Relaxed structures: Im-3m Cs(100) on Pm-3m SrTiO3(100)

2 cells of Cs(100) on 5 of SrTiO3(100), with [011] along [012]; the film is strained by +0.1% and +0.1% in the plane and −0.7% along its normal. The learned potential PET-MAD placed the film on the substrate, for up to three pairs of terminations. DFT then relaxed up to 6 Å on each side of the interface, with the rest of the substrate held and the rest of the film rigid, and the same atoms of each slab alone.

The interface (Cs8O75Sr25Ti25), relaxed in r2SCAN+rVV10:
133
Lattice="3.902 7.804 0 -7.804 3.902 0 0 0 43.2" pbc="T T F"
O -1.954 1.948 6.539
O -5.856 5.85 6.539
O -1.954 5.85 6.539
O 1.948 5.85 6.539
O -1.954 9.752 6.539
Sr -7.8 3.904 6.748
Sr -3.898 3.904 6.748
Sr 0.004 3.904 6.748
Sr -3.898 7.806 6.748
Sr 0.004 7.806 6.748
Ti -1.95 1.952 8.44
Ti -5.852 5.854 8.44
Ti -1.95 5.854 8.44
Ti 1.952 5.854 8.44
Ti -1.95 9.756 8.44
O -0.001 1.949 8.485
O -5.854 3.9 8.484
O -1.952 3.9 8.484
O 1.95 3.9 8.484
O -3.903 5.851 8.485
O -0.001 5.851 8.485
O -1.952 7.802 8.484
O 1.95 7.802 8.484
O -3.903 9.753 8.485
O -0.001 9.753 8.485
O -1.952 1.949 10.451
Sr -7.802 3.903 10.493
Sr -3.9 3.903 10.493
Sr 0.002 3.903 10.493
O -5.854 5.851 10.451
O -1.952 5.851 10.451
O 1.95 5.851 10.451
Sr -3.9 7.805 10.493
Sr 0.002 7.805 10.493
O -1.952 9.753 10.451
O -3.902 1.951 12.386
Ti -1.951 1.951 12.386
O 0 1.951 12.386
O -5.853 3.902 12.386
O -1.951 3.902 12.386
O 1.951 3.902 12.386
Ti -5.853 5.853 12.386
O -3.902 5.853 12.386
Ti -1.951 5.853 12.386
O 0 5.853 12.386
Ti 1.951 5.853 12.386
O -1.951 7.804 12.386
O 1.951 7.804 12.386
O -3.902 9.755 12.386
Ti -1.951 9.755 12.386
Sr 0 0 14.337
O -1.951 1.951 14.337
Sr -3.902 3.902 14.337
Sr 0 3.902 14.337
O -5.853 5.853 14.337
O -1.951 5.853 14.337
O 1.951 5.853 14.337
Sr -3.902 7.804 14.337
Sr 0 7.804 14.337
O -1.951 9.755 14.337
O -3.902 1.951 16.288
Ti -1.951 1.951 16.288
O 0 1.951 16.288
O -5.853 3.902 16.288
O -1.951 3.902 16.288
O 1.951 3.902 16.288
Ti -5.853 5.853 16.288
O -3.902 5.853 16.288
Ti -1.951 5.853 16.288
O 0 5.853 16.288
Ti 1.951 5.853 16.288
O -1.951 7.804 16.288
O 1.951 7.804 16.288
O -3.902 9.755 16.288
Ti -1.951 9.755 16.288
Sr 0 0 18.239
O -1.951 1.951 18.239
Sr -3.902 3.902 18.239
Sr 0 3.902 18.239
O -5.853 5.853 18.239
O -1.951 5.853 18.239
O 1.951 5.853 18.239
Sr -3.902 7.804 18.239
Sr 0 7.804 18.239
O -1.951 9.755 18.239
Ti -1.952 1.953 20.127
Ti -5.855 5.855 20.135
Ti -1.944 5.857 20.133
Ti 1.942 5.853 20.132
Ti -1.952 9.757 20.136
O 0.002 1.953 20.202
O -5.849 3.901 20.228
O -1.947 3.902 20.226
O 0.003 5.851 20.17
O -5.843 7.807 20.211
O -1.953 7.8 20.211
O 1.955 7.803 20.228
O 0.004 9.75 20.205
O -3.892 5.847 20.256
O -3.907 9.759 20.254
Sr -0.008 0.006 22.18
O -1.943 1.953 22.178
Sr -3.897 3.9 22.178
Sr 0.002 3.893 22.159
O 1.833 5.84 22.204
O -5.895 5.887 22.17
O -1.823 5.863 22.204
Sr -3.904 7.807 22.183
Sr -0.002 7.82 22.162
O -1.906 9.718 22.17
Ti -1.952 1.959 23.967
Ti -5.836 5.836 23.958
O -3.879 5.84 24.026
Ti -1.964 5.866 23.994
Ti 1.956 5.851 23.995
O -3.907 9.758 24.031
Ti -1.976 9.784 23.958
O -5.844 3.897 24.064
O -3.889 1.948 24.171
O 0.009 1.945 24.18
O -1.914 3.896 24.185
O -5.849 7.793 24.201
O -1.931 7.803 24.203
O 1.939 7.803 24.18
O 0.015 5.849 24.411
Cs 0.065 3.732 26.485
Cs -0.033 7.987 26.473
Cs 3.367 7.784 30.494
Cs -2.722 5.862 30.551
Cs 1.295 3.922 33.473
Cs -0.656 9.775 33.473
Cs -2.607 5.877 36.53
Cs 3.246 7.828 36.53

The strained slab of Im-3m Cs(100) alone (Cs8), relaxed in r2SCAN+rVV10:
8
Lattice="3.902 7.804 0 -7.804 3.902 0 0 0 22.4" pbc="T T F"
Cs -0.565 9.745 6.523
Cs 1.377 3.912 6.554
Cs -2.573 5.858 9.669
Cs 3.308 7.803 9.693
Cs 1.273 3.931 12.82
Cs -0.678 9.784 12.82
Cs -2.629 5.886 15.877
Cs 3.224 7.837 15.877

The interface (Cs8O75Sr25Ti25), relaxed in r2SCAN+rVV10:
133
Lattice="3.902 7.804 0 -7.804 3.902 0 0 0 43.2" pbc="T T F"
O -3.856 1.979 6.941
O 0.046 1.979 6.941
O -5.815 3.936 6.935
O -1.913 3.936 6.935
O -3.856 5.881 6.941
O 0.046 5.881 6.941
O -5.815 7.838 6.935
O -1.913 7.838 6.935
O 1.989 7.838 6.935
O -3.856 9.783 6.941
Ti -2.012 1.905 7.028
Ti -5.914 5.807 7.028
Ti -2.012 5.807 7.028
Ti 1.89 5.807 7.028
Ti -2.012 9.709 7.028
Sr -3.937 3.886 8.769
Sr -0.035 3.886 8.769
Sr -3.937 7.788 8.769
Sr -0.035 7.788 8.769
Sr 3.867 7.788 8.769
O -1.932 1.957 8.869
O -5.834 5.859 8.869
O -1.932 5.859 8.869
O 1.97 5.859 8.869
O -1.932 9.761 8.869
Ti -1.994 1.948 10.837
O -3.88 1.952 10.819
O 0.022 1.952 10.819
O -5.825 3.902 10.82
O -1.923 3.902 10.82
Ti -5.896 5.85 10.837
Ti -1.994 5.85 10.837
Ti 1.908 5.85 10.837
O -3.88 5.854 10.819
O 0.022 5.854 10.819
O -5.825 7.804 10.82
O -1.923 7.804 10.82
O 1.979 7.804 10.82
O -3.88 9.755 10.819
Ti -1.994 9.752 10.837
Sr 0 0 12.759
O -1.951 1.951 12.759
Sr -3.902 3.902 12.759
Sr 0 3.902 12.759
O -5.853 5.853 12.759
O -1.951 5.853 12.759
O 1.951 5.853 12.759
Sr -3.902 7.804 12.759
Sr 0 7.804 12.759
O -1.951 9.755 12.759
O -3.902 1.951 14.71
Ti -1.951 1.951 14.71
O 0 1.951 14.71
O -5.853 3.902 14.71
O -1.951 3.902 14.71
O 1.951 3.902 14.71
Ti -5.853 5.853 14.71
O -3.902 5.853 14.71
Ti -1.951 5.853 14.71
O 0 5.853 14.71
Ti 1.951 5.853 14.71
O -1.951 7.804 14.71
O 1.951 7.804 14.71
O -3.902 9.755 14.71
Ti -1.951 9.755 14.71
Sr 0 0 16.661
O -1.951 1.951 16.661
Sr -3.902 3.902 16.661
Sr 0 3.902 16.661
O -5.853 5.853 16.661
O -1.951 5.853 16.661
O 1.951 5.853 16.661
Sr -3.902 7.804 16.661
Sr 0 7.804 16.661
O -1.951 9.755 16.661
O -3.902 1.951 18.612
Ti -1.951 1.951 18.612
O 0 1.951 18.612
O -5.853 3.902 18.612
O -1.951 3.902 18.612
O 1.951 3.902 18.612
Ti -5.853 5.853 18.612
O -3.902 5.853 18.612
Ti -1.951 5.853 18.612
O 0 5.853 18.612
Ti 1.951 5.853 18.612
O -1.951 7.804 18.612
O 1.951 7.804 18.612
O -3.902 9.755 18.612
Ti -1.951 9.755 18.612
Sr 0 -0.001 20.512
Sr -3.903 3.903 20.506
Sr -0.001 3.904 20.512
O -1.953 5.831 20.546
Sr -3.905 7.809 20.505
Sr 0.001 7.801 20.505
O -1.949 9.777 20.547
O -1.924 1.953 20.573
O -5.879 5.85 20.573
O 1.952 5.853 20.552
O -3.896 1.955 22.492
O -5.858 3.911 22.545
O -1.947 3.893 22.543
O 1.949 3.899 22.517
O -3.908 5.849 22.493
Ti -1.963 5.85 22.539
O -0.002 5.851 22.5
O -1.952 7.804 22.461
O 1.953 7.806 22.519
O -3.9 9.758 22.502
Ti -1.943 9.762 22.54
Ti -1.952 1.942 22.568
O 0 1.951 22.602
Ti -5.857 5.865 22.568
Ti 1.949 5.854 22.555
Sr -3.903 3.904 24.24
Sr -3.859 7.834 24.222
Sr -0.048 7.777 24.22
Sr -0.01 3.95 24.279
Sr -3.898 11.662 24.28
O -1.965 5.891 24.435
O -1.934 9.715 24.436
O -2.023 1.92 24.526
O -5.783 5.884 24.526
O 1.951 5.852 24.45
Cs -2.517 1.539 27.44
Cs -5.325 6.269 27.442
Cs -0.92 5.214 30.224
Cs -3.064 10.401 30.216
Cs -4.932 6.838 33.048
Cs 0.921 8.789 33.048
Cs -1.03 4.891 36.105
Cs -2.981 10.744 36.105
